Relaxed structures: MgTl2SnS4

In MgTl2SnS4, a fraction x of the Tl atoms was replaced by In. Every composition used one cell of 8 atoms with 2 of these sites, and the atoms and the lattice relaxed.

MgTl2SnS4 (I-42m), relaxed in rev-vdW-DF2 (VASP):
{"group": "I-42m", "cell": {"a": 7.819, "c": 6.573}, "sites": [["Mg", "2a", 0, 0, 0], ["S", "8i", 0.1666, 0.1666, 0.7427], ["Sn", "2b", 0, 0, 0.5], ["Tl", "4c", 0, 0.5, 0]]}

MgTlInSnS4 (I222), unstable to distortion according to a learned potential, relaxed in PBEsol (our DFT code):
{"group": "I222", "cell": {"a": 6.473, "b": 7.701, "c": 7.711}, "sites": [["In", "2c", 0, 0, 0.5], ["Mg", "2a", 0, 0, 0], ["S", "8k", 0.2418, 0.3308, 0.6694], ["Sn", "2b", 0, 0.5, 0.5], ["Tl", "2d", 0, 0.5, 0]]}

MgTlInSnS4 (I222), unstable to distortion according to a learned potential, relaxed in r2SCAN (our DFT code):
{"group": "I222", "cell": {"a": 6.519, "b": 7.89, "c": 7.904}, "sites": [["In", "2c", 0, 0, 0.5], ["Mg", "2a", 0, 0, 0], ["S", "8k", 0.2413, 0.3359, 0.6639], ["Sn", "2b", 0, 0.5, 0.5], ["Tl", "2d", 0, 0.5, 0]]}

MgTlInSnS4 (I222), unstable to distortion according to a learned potential, relaxed in rev-vdW-DF2 (VASP):
{"group": "I222", "cell": {"a": 6.533, "b": 7.8, "c": 7.809}, "sites": [["In", "2c", 0, 0, 0.5], ["Mg", "2a", 0, 0, 0], ["S", "8k", 0.2431, 0.3327, 0.6675], ["Sn", "2b", 0, 0.5, 0.5], ["Tl", "2d", 0, 0.5, 0]]}

MgTlInSnS4 (I222), unstable to distortion according to a learned potential, relaxed in r2SCAN+rVV10 (VASP):
{"group": "I222", "cell": {"a": 6.484, "b": 7.798, "c": 7.81}, "sites": [["In", "2c", 0, 0, 0.5], ["Mg", "2a", 0, 0, 0], ["S", "8k", 0.2421, 0.3339, 0.666], ["Sn", "2b", 0, 0.5, 0.5], ["Tl", "2d", 0, 0.5, 0]]}

MgIn2SnS4 (I-42m), unstable to distortion according to a learned potential, relaxed in PBEsol (our DFT code):
{"group": "I-42m", "cell": {"a": 7.683, "c": 6.423}, "sites": [["In", "4c", 0, 0.5, 0], ["Mg", "2a", 0, 0, 0], ["S", "8i", 0.1704, 0.1704, 0.7423], ["Sn", "2b", 0, 0, 0.5]]}

MgIn2SnS4 (I-42m), unstable to distortion according to a learned potential, relaxed in r2SCAN (our DFT code):
{"group": "I-42m", "cell": {"a": 7.893, "c": 6.454}, "sites": [["In", "4c", 0, 0.5, 0], ["Mg", "2a", 0, 0, 0], ["S", "8i", 0.1649, 0.1649, 0.7418], ["Sn", "2b", 0, 0, 0.5]]}

MgIn2SnS4 (I-42m), unstable to distortion according to a learned potential, relaxed in rev-vdW-DF2 (VASP):
{"group": "I-42m", "cell": {"a": 7.792, "c": 6.486}, "sites": [["In", "4c", 0, 0.5, 0], ["Mg", "2a", 0, 0, 0], ["S", "8i", 0.1682, 0.1682, 0.7435], ["Sn", "2b", 0, 0, 0.5]]}

MgIn2SnS4 (I-42m), unstable to distortion according to a learned potential, relaxed in r2SCAN+rVV10 (VASP):
{"group": "I-42m", "cell": {"a": 7.8, "c": 6.419}, "sites": [["In", "4c", 0, 0.5, 0], ["Mg", "2a", 0, 0, 0], ["S", "8i", 0.1669, 0.1669, 0.7426], ["Sn", "2b", 0, 0, 0.5]]}
